Relaxed structures from a DFT study of these cases:
- Sn on Ga's site near the interface of amorphous Al2O3 on amorphous InGa3Zn2O8
- Sn on Ga's site with added H near the interface of amorphous Al2O3 on amorphous InGa3Zn2O8

They can include metastable forms and reference structures, such as a clean host or a free molecule. Learned potentials proposed many of the starting structures, and made any amorphous part.

A periodic cell (Al52Ga29HIn10O158SnZn20), relaxed in r2SCAN:
271
Lattice="11 0 0 0 11 0 0 0 25.3497" pbc="T T T"
Ga 8.37 3.919 0.223
O 7.883 9.414 0.228
O 0.31 9.942 0.267
In 2.52 3.924 0.432
Zn 7.623 0.377 0.707
Zn 3.647 0.696 0.685
O 5.622 7.221 0.745
Ga 5.546 5.246 0.949
Ga 9.604 9.11 0.915
Ga 3.465 7.37 0.972
O 3.693 5.495 1.145
O 5.83 3.207 1.202
O 8.973 5.46 1.156
O 1.535 7.75 1.183
In 0.001 6.212 1.254
O 8.969 2.812 1.603
O 3.027 2.315 1.667
Zn 10.911 2.893 1.679
O 3.317 10.117 1.711
O 0.393 1.02 1.758
Zn 1.466 9.725 1.888
O 6.288 0.351 2.138
O 9.01 10.575 2.128
O 0.805 4.466 2.305
O 9.87 7.808 2.312
Ga 6.034 2.085 2.604
O 6.01 5.5 2.787
Zn 8.313 6.391 2.765
O 3.935 7.832 2.762
Ga 10.319 0.392 3.143
O 7.27 7.989 3.093
Zn 8.677 3.633 3.285
Ga 5.627 7.281 3.294
Ga 2.821 1.998 3.436
Ga 3.857 9.854 3.437
In 7.293 10.009 3.43
O 0.392 9.836 3.584
O 0.952 6.713 3.841
O 4.648 2.513 3.854
Zn 4.774 4.553 3.88
Ga 10.721 8.078 3.937
O 7.263 2.402 3.954
O 2.854 0.331 4.111
Ga 1.276 4.804 4.06
O 9.995 1.845 4.275
O 8.704 5.208 4.295
Zn 2.8 7.131 4.293
O 5.43 9.786 4.379
O 1.756 2.936 4.556
O 3.111 5.206 4.648
O 8.635 10.654 4.926
O 2.965 8.903 5.02
O 5.172 7.215 5.128
Zn 1.615 10.33 5.13
Ga 8.303 1.486 5.225
Ga 5.485 2.413 5.556
O 5.882 4.23 5.599
O 10.015 7.962 5.593
Zn 10.682 2.899 5.848
O 0.515 4.678 5.797
Ga 4.646 8.845 5.949
O 6.661 1.147 6.19
In 7.779 4.964 6.194
Zn 4.772 5.847 6.358
O 8.752 2.842 6.496
In 2.426 3.809 6.508
Zn 10.731 6.302 6.553
O 4.032 2.384 6.716
In 9.071 9.502 6.658
O 0.544 10.244 6.674
O 4.525 10.431 6.982
O 7.034 9.106 7.168
O 0.927 2.415 7.407
O 1.334 7.001 7.433
Ga 6.3 10.767 7.435
O 9.166 5.733 7.458
O 6.284 5.979 7.612
Zn 1.465 0.544 7.745
O 3.635 5.042 7.695
O 4.191 8.013 7.74
Ga 0.839 8.688 7.744
O 8.781 0.174 8.062
Ga 4.405 1.855 8.43
O 10.078 8.745 8.396
In 7.98 2.149 8.452
Ga 3.822 9.744 8.642
Zn 2.883 6.659 8.67
In 6.134 7.774 8.745
O 6.079 1.113 8.754
O 3.093 0.687 8.876
Ga 5.397 4.779 8.875
O 1.999 9.456 8.903
O 7.085 3.948 9.009
Ga 0.338 2.676 9.182
Zn 8.778 5.001 9.171
O 9.609 3.138 9.492
O 4.464 3.245 9.63
O 5.451 9.665 9.593
O 0.213 0.809 9.655
O 1.601 3.894 9.756
Ga 9.44 7.833 9.844
Ga 9.547 10.877 9.757
O 4.766 6.235 9.9
O 7.702 7.326 10.008
O 9.983 6.146 10.33
Zn 1.852 10.968 10.356
Zn 6.22 0.186 10.635
O 8.176 0.914 10.567
O 2.086 6.862 10.572
Ga 3.047 3.267 10.792
O 9.807 9.396 10.899
In 0.724 5.353 11.093
O 2.969 9.774 11.325
O 2.423 1.681 11.486
Zn 7.964 6.088 11.623
In 9.129 2.473 11.665
Ga 4.407 6.127 11.718
O 0.007 3.464 11.933
Ga 2.252 8.211 11.851
O 3.47 4.522 12.075
O 5.325 0.905 12.213
O 8.247 4.295 12.151
O 6.108 6.3 12.378
Zn 3.616 0.153 12.525
Ga 9.88 8.966 12.723
O 10.329 1.067 12.803
Ga 1.087 1.576 12.806
O 8.572 7.642 12.832
O 3.583 7.386 12.9
O 0.683 8.282 12.934
Sn 6.521 8.21 12.988
O 0.618 5.615 13.197
O 1.939 0.082 13.531
Al 0.067 4.032 13.64
Ga 6.26 1.62 13.684
O 8.113 2.085 13.718
O 6.015 3.485 13.713
Zn 4.182 3.998 13.801
Al 7.815 3.989 13.849
H 5.961 10.316 13.862
O 1.333 2.876 14.066
Al 0.713 7.009 14.205
O 9.69 9.98 14.228
O 6.739 10.762 14.216
Ga 9.487 0.937 14.563
O 9.592 4.08 14.585
O 7.488 5.503 14.823
Al 3.756 7.439 14.774
O 4.207 5.631 14.99
O 5.744 7.569 14.998
O 3.282 9.246 15.054
O 2.098 6.744 15.198
O 10.329 7.288 15.216
Al 1.953 10.467 15.157
O 5.571 1.52 15.508
O 3.28 3.405 15.604
Al 5.873 5.773 15.615
Al 8.784 6.475 15.665
Al 9.899 9.021 15.714
O 10.611 1.944 15.883
Al 1.483 2.515 15.858
Al 2.566 5.117 15.883
Al 6.579 0.144 16.037
O 8.406 0.327 16.033
O 8.293 8.22 16.015
O 2.296 0.935 16.078
O 0.867 4.297 16.141
O 0.575 9.705 16.064
Al 4.756 2.788 16.406
Al 9.951 3.646 16.371
O 5.661 9.729 16.436
O 5.807 4.191 16.621
Al 6.602 8.213 16.625
Al 4.012 9.316 16.685
O 8.214 2.929 16.902
O 9.085 5.238 16.93
O 4.073 7.609 16.963
O 6.767 6.413 17.134
Al 7.413 4.46 17.349
Al 8.312 1.306 17.505
O 2.71 5.322 17.629
O 2.911 10.161 17.667
O 1.634 2.558 17.843
Al 1.105 9.624 17.821
O 6.797 0.473 17.925
O 4.292 1.958 17.876
Al 2.678 0.976 17.956
O 10.399 3.505 18.24
Al 2.941 6.992 18.156
O 1.469 7.946 18.204
Al 1.26 4.382 18.251
O 10.329 9.167 18.339
O 6.912 8.595 18.363
O 0.99 0.256 18.624
Al 0.058 1.885 18.643
O 0.215 5.766 18.637
O 9.508 0.925 18.687
Al 7.348 6.927 18.859
Al 9.556 5.092 18.976
Al 10.824 7.473 18.994
O 7.612 4.782 19.082
O 9.072 6.895 19.089
Al 6.49 10.17 19.228
Al 4.896 1.731 19.503
Al 9.556 10.305 19.457
O 4.876 9.43 19.697
O 3.576 6.879 19.789
O 3.333 0.858 19.872
O 6.087 6.521 20.043
O 2.008 4.297 20.052
O 5.93 3.045 20.182
O 8.011 10.041 20.202
O 0.595 1.954 20.34
O 5.983 0.632 20.396
Al 1.106 0.207 20.521
Al 6.253 4.804 20.511
O 2.058 9.665 20.548
Al 5.055 7.881 20.636
O 9.874 4.737 20.707
O 0.221 7.505 20.726
Al 3.035 5.557 20.803
Al 3.728 10.263 20.769
O 10.502 10.472 20.886
Al 1.456 3.115 21.258
Al 6.7 1.908 21.447
O 4.466 4.726 21.427
Al 0.136 5.843 21.559
Al 1.749 8.153 21.55
O 6.334 8.56 21.731
O 1.915 6.317 21.931
O 3.688 8.379 21.855
Al 7.693 9.583 21.883
O 8.356 2.425 21.951
O 7.268 4.961 22.036
Al 8.945 4.284 22.161
O 1.206 0.389 22.315
O 2.831 2.525 22.268
O 0.569 4.067 22.412
O 4.079 10.985 22.452
Al 10.734 10.23 22.644
Al 4.256 3.498 22.682
O 9.181 9.096 22.743
O 7.205 0.162 22.795
O 5.731 2.519 22.829
O 9.87 6.05 22.81
Al 2.657 0.898 23.056
O 0.891 8.844 23.056
Al 8.562 1.427 23.436
O 5.073 6.475 23.439
Al 6.645 5.841 23.451
Al 4.316 8.015 23.46
Al 5.513 10.858 23.526
Al 9.33 7.511 23.563
O 10.061 0.542 23.878
O 9.341 3.772 23.938
Al 0.104 4.027 24.074
O 7.666 7.149 24.081
O 5.469 9.218 24.194
O 4.14 3.558 24.442
O 2.98 8.073 24.619
O 2.21 0.627 24.708
O 7.605 1.953 24.844
Al 5.784 2.645 24.757
O 6.702 4.62 24.816
Al 1.149 8.416 24.788
O 5.185 0.928 24.879
O 0.988 5.221 25.003
O 10.352 7.739 25.003
O 0.586 2.651 25.086
Al 6.661 8.243 25.09
Al 0.496 0.801 25.23

A periodic cell (Al52Ga29HIn10O158SnZn20), relaxed in r2SCAN:
271
Lattice="11 0 0 0 11 0 0 0 25.3497" pbc="T T T"
Ga 8.364 3.896 0.235
O 7.867 9.373 0.225
O 0.281 9.904 0.281
In 2.509 3.894 0.438
Zn 7.572 0.332 0.713
Zn 3.61 0.669 0.68
O 5.621 7.185 0.752
Ga 9.584 9.083 0.925
Ga 5.537 5.223 0.963
Ga 3.424 7.332 1.002
O 5.788 3.18 1.212
O 3.68 5.463 1.156
O 8.949 5.452 1.161
In 10.977 6.184 1.245
O 1.506 7.723 1.194
O 8.965 2.807 1.622
O 2.989 2.28 1.674
Zn 10.909 2.862 1.695
O 3.283 10.089 1.713
O 0.353 0.982 1.77
Zn 1.43 9.706 1.904
O 8.979 10.548 2.134
O 6.267 0.337 2.167
O 0.785 4.452 2.311
O 9.856 7.786 2.32
Ga 6.019 2.075 2.622
O 5.996 5.484 2.803
Zn 8.296 6.375 2.776
O 3.915 7.804 2.774
O 7.258 7.973 3.115
Ga 10.276 0.371 3.166
Zn 8.676 3.628 3.304
Ga 5.612 7.269 3.308
Ga 3.83 9.841 3.437
Ga 2.804 1.992 3.453
In 7.278 9.994 3.455
O 0.363 9.819 3.6
O 4.629 2.513 3.869
Zn 4.764 4.55 3.91
O 0.935 6.704 3.862
O 7.249 2.413 3.964
Ga 10.695 8.06 3.954
O 2.834 0.32 4.116
Ga 1.25 4.798 4.067
O 9.975 1.849 4.286
O 8.701 5.206 4.315
Zn 2.783 7.118 4.318
O 5.407 9.75 4.365
O 1.731 2.932 4.567
O 3.091 5.192 4.671
O 8.646 10.658 4.923
O 2.942 8.895 5.025
O 5.147 7.2 5.143
Zn 1.591 10.319 5.136
Ga 8.28 1.487 5.239
Ga 5.474 2.411 5.57
O 5.877 4.23 5.629
O 10.003 7.97 5.623
O 0.496 4.684 5.809
Zn 10.674 2.899 5.856
Ga 4.631 8.842 5.946
O 6.633 1.114 6.161
In 7.78 4.964 6.217
Zn 4.77 5.847 6.395
O 8.734 2.841 6.516
In 2.418 3.845 6.514
Zn 10.714 6.304 6.578
O 4.014 2.418 6.723
In 9.068 9.531 6.682
O 0.51 10.263 6.68
O 4.499 10.442 6.944
O 7.031 9.123 7.152
O 0.925 2.446 7.425
O 9.163 5.716 7.496
O 1.312 7.021 7.451
Ga 6.265 10.772 7.466
O 6.284 5.991 7.64
Zn 1.446 0.567 7.741
O 3.615 5.075 7.734
O 4.181 8.025 7.759
Ga 0.807 8.705 7.756
O 8.777 0.205 8.09
Ga 4.39 1.911 8.442
O 10.062 8.778 8.447
In 7.992 2.198 8.491
Ga 3.8 9.771 8.601
O 6.079 1.192 8.723
Zn 2.849 6.682 8.701
In 6.147 7.805 8.743
O 3.095 0.713 8.855
Ga 5.405 4.816 8.929
O 1.982 9.497 8.882
O 7.09 3.99 9.085
Ga 0.342 2.72 9.194
Zn 8.759 5.073 9.246
O 9.624 3.195 9.538
O 5.491 9.76 9.464
O 0.217 0.853 9.671
O 4.448 3.29 9.651
O 1.572 3.947 9.814
Ga 9.552 10.928 9.783
O 4.807 6.291 9.95
Ga 9.443 7.9 9.93
O 7.7 7.383 10.037
Zn 1.87 0.006 10.337
O 9.953 6.207 10.429
Zn 6.245 0.229 10.574
O 8.177 0.985 10.574
O 2.03 6.899 10.595
Ga 3.037 3.328 10.82
O 9.824 9.476 10.962
In 0.681 5.372 11.182
O 2.99 9.787 11.279
O 2.421 1.714 11.469
In 9.158 2.541 11.696
Zn 7.89 6.216 11.714
Ga 4.457 6.251 11.766
H 5.821 9.159 11.805
Ga 2.215 8.259 11.851
O 5.299 0.999 12.086
O 0.005 3.493 12.068
O 3.503 4.618 12.064
O 8.222 4.378 12.155
Zn 3.636 0.169 12.486
O 6.11 6.533 12.508
O 10.298 0.999 12.793
Ga 1.055 1.544 12.762
Ga 9.902 9.162 12.824
O 3.561 7.476 12.919
O 8.494 7.911 12.884
O 0.653 8.338 12.97
Sn 6.562 8.466 13.206
O 0.619 5.649 13.276
O 1.958 0.05 13.481
Ga 6.241 1.681 13.49
O 8.077 2.051 13.684
O 6.025 3.542 13.696
Al 7.824 4.038 13.846
Al 0.162 4.053 13.845
Zn 4.189 4.079 13.763
O 6.739 10.35 13.941
O 1.387 2.776 14.032
Al 0.711 7.071 14.249
O 9.736 10.03 14.436
Ga 9.469 0.936 14.608
O 9.547 4.005 14.597
O 7.529 5.59 14.792
Al 3.757 7.507 14.779
O 4.238 5.717 14.974
O 5.777 7.697 15.006
O 3.405 9.314 15.063
Al 2.04 10.491 15.123
O 2.118 6.817 15.221
O 5.577 1.405 15.264
O 10.355 7.307 15.308
O 3.33 3.449 15.516
Al 6.57 10.956 15.547
Al 5.909 5.83 15.575
Al 8.795 6.517 15.712
Al 1.529 2.518 15.81
O 0.857 4.311 15.843
Al 2.568 5.145 15.828
O 10.6 1.917 15.894
Al 9.987 9.023 15.943
O 2.358 0.961 16.041
O 0.722 9.678 16.036
O 8.207 0.366 16.063
O 8.315 8.244 16.088
Al 4.836 2.758 16.21
Al 9.887 3.593 16.375
O 5.861 4.187 16.489
O 5.771 9.808 16.567
Al 6.657 8.248 16.733
Al 4.103 9.359 16.712
O 9.071 5.222 16.927
O 8.179 2.915 16.971
O 4.11 7.644 16.978
O 6.748 6.43 17.136
Al 7.394 4.471 17.342
Al 8.106 1.282 17.567
O 2.661 5.322 17.579
O 2.981 10.21 17.649
O 4.39 2.009 17.704
O 1.653 2.596 17.763
Al 1.222 9.653 17.768
Al 2.786 1.046 17.917
Al 2.953 6.988 18.134
O 10.294 9.16 18.12
O 10.439 3.508 18.192
O 1.499 7.982 18.22
O 6.635 0.657 18.328
Al 1.3 4.364 18.342
Al 0.051 1.843 18.544
O 6.959 8.57 18.467
O 1.015 0.246 18.581
O 9.485 0.882 18.575
O 0.236 5.765 18.596
Al 9.573 5.096 18.943
Al 7.355 6.868 18.927
Al 10.858 7.473 18.954
O 7.606 4.832 19.066
O 9.103 6.902 19.077
Al 5.23 1.594 19.232
Al 6.483 10.094 19.382
Al 9.566 10.278 19.367
O 3.495 0.954 19.683
O 4.836 9.377 19.664
O 3.561 6.818 19.764
O 6.076 2.945 20.137
O 1.994 4.267 20.067
O 6.064 6.473 20.087
O 8.063 10.103 20.236
O 0.598 1.926 20.255
Al 1.102 0.176 20.483
Al 6.249 4.733 20.524
O 5.824 0.496 20.628
Al 5.012 7.855 20.644
O 2.209 9.757 20.595
O 9.881 4.726 20.668
O 0.286 7.528 20.678
Al 3.883 10.491 20.683
Al 3.043 5.521 20.818
O 10.556 10.346 20.787
Al 1.417 3.06 21.256
O 4.471 4.63 21.393
Al 6.672 1.849 21.492
Al 0.135 5.855 21.529
Al 1.827 8.17 21.538
O 6.35 8.598 21.636
O 1.893 6.264 21.925
O 3.691 8.199 21.89
Al 7.71 9.586 21.901
O 8.353 2.361 21.98
O 7.286 4.901 22.032
Al 8.976 4.236 22.148
O 1.12 0.423 22.281
O 2.791 2.473 22.265
O 0.497 3.993 22.399
O 4.019 10.942 22.489
Al 10.733 10.196 22.6
Al 4.228 3.427 22.677
O 9.2 9.07 22.724
O 9.868 6.051 22.762
O 7.203 0.111 22.864
O 5.72 2.49 22.852
O 0.919 8.844 23.043
Al 2.59 0.844 23.056
Al 8.539 1.37 23.467
Al 6.663 5.771 23.456
O 5.087 6.389 23.457
Al 4.296 7.911 23.494
Al 5.475 10.802 23.535
Al 9.326 7.485 23.552
O 10.042 0.49 23.881
O 9.327 3.786 23.951
Al 0.093 3.978 24.078
O 7.662 7.116 24.056
O 5.457 9.145 24.166
O 4.108 3.503 24.438
O 2.961 8.013 24.642
O 2.163 0.568 24.707
Al 5.765 2.607 24.774
O 6.696 4.578 24.835
Al 1.134 8.394 24.787
O 5.177 0.876 24.899
O 7.594 1.926 24.872
O 0.976 5.178 24.999
O 10.346 7.707 24.99
O 0.558 2.606 25.095
Al 6.654 8.194 25.083
Al 0.453 0.759 25.241

A periodic cell (Al52Ga29HIn10O158SnZn20, charge +2), relaxed in r2SCAN:
271
Lattice="11 0 0 0 11 0 0 0 25.3497" pbc="T T T"
Ga 8.341 3.882 0.234
O 7.85 9.378 0.218
O 0.268 9.904 0.277
In 2.494 3.908 0.45
Zn 7.544 0.323 0.693
Zn 3.584 0.678 0.68
O 5.581 7.207 0.71
Ga 9.576 9.088 0.912
Ga 5.524 5.235 0.959
Ga 3.433 7.353 1.001
O 8.948 5.444 1.141
O 5.79 3.196 1.213
O 3.671 5.477 1.167
In 10.979 6.183 1.229
O 1.509 7.728 1.188
O 8.964 2.804 1.622
O 2.994 2.29 1.674
Zn 10.912 2.861 1.704
O 3.308 10.085 1.71
O 0.367 0.982 1.766
Zn 1.451 9.718 1.877
O 8.989 10.548 2.121
O 6.276 0.355 2.18
O 0.798 4.455 2.312
O 9.866 7.785 2.305
Ga 6.046 2.096 2.618
Zn 8.306 6.404 2.739
O 6.013 5.51 2.791
O 3.934 7.82 2.792
O 7.263 7.995 3.081
Ga 10.293 0.365 3.15
Zn 8.68 3.685 3.264
Ga 5.63 7.285 3.316
Ga 3.881 9.852 3.428
In 7.303 10.008 3.441
Ga 2.84 2.005 3.451
O 0.398 9.826 3.585
O 4.659 2.551 3.866
Zn 4.792 4.579 3.908
O 0.979 6.709 3.853
Ga 10.74 8.063 3.912
O 7.271 2.457 3.97
O 2.906 0.335 4.119
Ga 1.287 4.811 4.059
O 10.034 1.852 4.272
O 8.742 5.248 4.287
Zn 2.806 7.138 4.336
O 5.443 9.776 4.391
O 1.776 2.948 4.574
O 3.136 5.213 4.713
O 8.678 10.682 4.901
O 2.987 8.902 5.067
Zn 1.634 10.33 5.088
Ga 8.351 1.528 5.204
O 5.21 7.223 5.165
Ga 5.541 2.453 5.541
O 5.924 4.271 5.64
O 10.08 7.998 5.592
Zn 10.77 2.906 5.815
O 0.558 4.708 5.814
Ga 4.671 8.848 5.952
O 6.704 1.158 6.144
In 7.852 4.992 6.184
Zn 4.855 5.88 6.426
O 8.808 2.883 6.489
In 2.509 3.888 6.501
Zn 10.776 6.34 6.532
In 9.162 9.552 6.63
O 4.091 2.43 6.726
O 0.643 10.308 6.688
O 4.602 10.382 7.028
O 7.147 9.135 7.198
O 1.042 2.501 7.413
O 1.382 7.053 7.403
Ga 6.38 10.79 7.374
O 9.209 5.804 7.46
Zn 1.586 0.634 7.678
O 6.384 5.993 7.659
Ga 0.921 8.756 7.727
O 3.717 5.097 7.807
O 4.311 7.969 7.856
O 8.891 0.237 8.002
Ga 4.47 1.848 8.418
In 8.074 2.186 8.437
O 10.16 8.813 8.385
Zn 2.869 6.74 8.622
O 6.16 1.126 8.705
Ga 3.929 9.706 8.71
In 6.323 7.813 8.753
O 3.177 0.653 8.85
Ga 5.495 4.745 8.87
O 2.107 9.35 8.969
O 7.218 3.98 9.097
Ga 0.452 2.701 9.18
Zn 9.011 5.006 9.162
O 9.728 3.155 9.512
O 0.346 0.828 9.561
O 4.551 3.224 9.638
O 5.563 9.644 9.672
Ga 9.681 10.895 9.673
O 1.668 3.903 9.886
Ga 9.659 7.841 9.854
O 7.886 7.421 10.139
O 5.323 6.075 10.176
O 10.322 6.185 10.159
Zn 1.94 10.967 10.305
O 8.277 0.941 10.495
Zn 6.35 0.228 10.552
O 2.471 6.827 10.74
Ga 3.168 3.275 10.831
O 9.995 9.453 10.852
In 0.827 5.324 11.222
Zn 7.177 5.844 11.166
O 3.091 9.821 11.311
O 2.525 1.686 11.499
In 9.159 2.491 11.642
Ga 4.255 6.358 11.709
H 8.38 8.066 11.856
O 8.148 4.423 12.023
Ga 2.294 8.348 11.953
O 5.419 1.045 12.076
O 10.928 3.454 12.103
O 3.553 4.597 12.086
Zn 3.757 0.197 12.512
O 10.496 0.646 12.46
O 6.045 6.861 12.452
Ga 1.133 1.445 12.745
Ga 10.244 9.74 12.719
O 8.614 8.293 12.783
O 0.689 8.427 12.977
O 3.542 7.511 13.054
O 0.557 5.656 13.27
O 2.073 0.008 13.522
Ga 6.308 1.823 13.454
O 8.177 1.825 13.533
O 6.134 3.655 13.714
Al 7.825 4.337 13.746
Sn 6.803 8.211 13.666
Zn 4.231 4.138 13.796
Al 0.096 4.034 13.862
O 6.47 10.115 13.91
O 1.259 2.682 14.031
Al 0.637 7.109 14.235
O 9.708 10.114 14.485
O 9.422 4.027 14.562
O 7.466 5.84 14.714
Ga 9.299 0.919 14.788
Al 3.68 7.513 14.894
O 4.186 5.713 15.033
O 5.516 1.427 15.157
O 2.028 6.802 15.236
O 5.679 7.648 15.223
O 3.404 9.294 15.191
Al 2.073 10.475 15.179
O 10.277 7.325 15.324
O 3.283 3.439 15.476
Al 6.373 10.894 15.479
Al 5.829 5.836 15.715
Al 1.466 2.503 15.803
O 0.774 4.285 15.757
Al 2.479 5.128 15.818
Al 8.741 6.544 15.813
O 10.479 1.917 15.887
O 8.19 8.296 15.976
Al 9.971 9.047 15.961
O 0.708 9.661 16.024
O 7.987 0.343 16.056
O 2.308 0.973 16.063
Al 4.769 2.736 16.208
Al 9.775 3.566 16.381
O 5.828 4.174 16.5
O 5.706 9.8 16.64
O 8.975 5.171 16.906
Al 6.612 8.263 16.856
Al 4.056 9.316 16.875
O 8.089 2.857 16.994
O 4.025 7.589 17.054
O 6.76 6.418 17.2
Al 7.337 4.401 17.422
Al 7.959 1.223 17.606
O 2.577 5.275 17.569
O 4.342 1.982 17.698
O 2.883 10.221 17.671
O 1.572 2.597 17.751
Al 1.154 9.644 17.773
Al 2.715 1.048 17.933
O 10.203 9.148 18.051
O 10.354 3.49 18.186
Al 2.842 6.931 18.167
O 1.42 7.971 18.232
O 6.54 0.607 18.41
Al 1.254 4.332 18.392
O 9.416 0.859 18.513
O 0.924 0.239 18.575
Al 10.964 1.831 18.554
O 0.184 5.732 18.581
O 6.955 8.54 18.555
Al 9.539 5.055 18.986
Al 7.321 6.823 19.008
Al 10.812 7.436 18.971
O 7.576 4.798 19.119
O 9.069 6.865 19.066
Al 5.163 1.547 19.255
Al 9.531 10.284 19.348
O 4.704 9.352 19.565
Al 6.416 10.007 19.564
O 3.408 0.95 19.689
O 3.489 6.772 19.775
O 1.95 4.251 20.092
O 5.995 6.431 20.117
O 0.536 1.925 20.25
O 6.027 2.894 20.155
O 8.062 10.211 20.26
Al 1.064 0.171 20.475
Al 6.175 4.682 20.576
Al 4.923 7.838 20.58
O 2.153 9.742 20.589
O 5.7 0.444 20.677
O 9.861 4.705 20.693
O 0.247 7.483 20.687
Al 3.827 10.469 20.686
O 10.535 10.31 20.762
Al 3.001 5.494 20.866
Al 1.376 3.028 21.274
O 4.426 4.589 21.411
O 6.332 8.743 21.37
Al 6.636 1.783 21.516
Al 1.784 8.164 21.542
Al 0.117 5.821 21.58
O 3.67 8.217 21.863
Al 7.706 9.633 21.902
O 8.316 2.361 21.959
O 7.248 4.885 22.043
O 1.87 6.269 21.963
Al 8.926 4.207 22.151
O 1.069 0.433 22.269
O 2.752 2.451 22.278
O 0.492 3.999 22.41
O 3.955 10.918 22.504
Al 10.7 10.197 22.594
Al 4.191 3.388 22.696
O 9.169 9.067 22.722
O 7.171 0.149 22.843
O 9.832 6.021 22.793
O 5.683 2.456 22.864
O 0.889 8.848 23.037
Al 2.539 0.824 23.061
O 5.071 6.412 23.385
Al 8.546 1.435 23.48
Al 6.635 5.772 23.456
Al 4.264 7.92 23.473
Al 5.435 10.829 23.52
Al 9.308 7.48 23.554
O 10.015 0.495 23.882
O 9.305 3.711 23.937
O 7.629 7.135 24.021
Al 0.07 3.966 24.085
O 5.482 9.141 24.065
O 4.091 3.499 24.452
O 2.953 8.039 24.634
O 2.135 0.553 24.713
Al 5.739 2.598 24.786
O 6.681 4.599 24.836
Al 1.122 8.402 24.782
O 5.165 0.862 24.917
O 7.565 1.939 24.881
O 0.959 5.174 24.991
O 10.332 7.709 24.984
O 0.547 2.603 25.101
Al 6.635 8.212 25.058
Al 0.43 0.76 25.244
